Relaxed crystal structures

Ti4GeSi7 (I212121), relaxed in r2SCAN:
{"group": "I2_12_12_1", "cell": {"a": 8.28, "b": 8.553, "c": 9.618}, "sites": [["Ti", "4a", 0.2494, 0, 0.25], ["Ti", "4b", 0.25, 0.5006, 0], ["Ti", "4c", 0, 0.25, 0.3747], ["Ti", "4c", 0, 0.25, 0.8766], ["Ge", "4a", 0.5862, 0, 0.25], ["Si", "4a", 0.9164, 0, 0.25], ["Si", "8d", 0.0894, 0.0015, 0.0031], ["Si", "8d", 0.1624, 0.2509, 0.1257], ["Si", "8d", 0.1633, 0.2461, 0.6218]]}

Sr2CuGeSi2 (Fmmm), relaxed in r2SCAN:
{"group": "Fmmm", "cell": {"a": 8.272, "b": 9.325, "c": 14.317}, "sites": [["Sr", "8f", 0.25, 0.25, 0.25], ["Sr", "8h", 0, 0.2438, 0], ["Cu", "8i", 0, 0, 0.3374], ["Ge", "8i", 0, 0, 0.1685], ["Si", "16n", 0.2436, 0, 0.4174]]}

Ho4GeSi3 (Pmm2), relaxed in r2SCAN:
{"group": "Pmm2", "cell": {"a": 3.835, "b": 4.249, "c": 10.495}, "sites": [["Ho", "1a", 0, 0, 0], ["Ho", "1b", 0, 0.5, 0.4967], ["Ho", "1c", 0.5, 0, 0.2778], ["Ho", "1d", 0.5, 0.5, 0.7787], ["Ge", "1a", 0, 0, 0.7187], ["Si", "1b", 0, 0.5, 0.2143], ["Si", "1c", 0.5, 0, 0.557], ["Si", "1d", 0.5, 0.5, 0.061]]}

TaGeSi (P3212), relaxed in r2SCAN:
{"group": "P3_212", "cell": {"a": 4.873, "c": 6.654}, "sites": [["Ta", "3a", 0.1643, 0.8357, "2/3"], ["Ge", "3a", 0.5051, 0.4949, "2/3"], ["Si", "3a", 0.8271, 0.1729, "2/3"]]}

La2GeSi2 (Cmcm), relaxed in r2SCAN:
{"group": "Cmcm", "cell": {"a": 4.283, "b": 25.062, "c": 4.451}, "sites": [["La", "4c", 0, 0.0698, 0.25], ["La", "4c", 0, 0.7019, 0.25], ["Ge", "4c", 0, 0.8308, 0.25], ["Si", "4c", 0, 0.3857, 0.25], ["Si", "4c", 0, 0.479, 0.25]]}

Er2GeSi2 (Immm), relaxed in r2SCAN:
{"group": "Immm", "cell": {"a": 3.977, "b": 6.081, "c": 8.264}, "sites": [["Er", "4i", 0, 0, 0.276], ["Ge", "2b", 0, 0.5, 0.5], ["Si", "4g", 0, 0.3054, 0]]}

U2Ge3Si3 (Pmmm), relaxed in r2SCAN:
{"group": "Pmmm", "cell": {"a": 4.134, "b": 4.155, "c": 8.198}, "sites": [["U", "2q", 0, 0, 0.2532], ["Ge", "1e", 0, 0.5, 0], ["Ge", "2t", 0.5, 0.5, 0.2599], ["Si", "1b", 0.5, 0, 0], ["Si", "1d", 0.5, 0, 0.5], ["Si", "1g", 0, 0.5, 0.5]]}
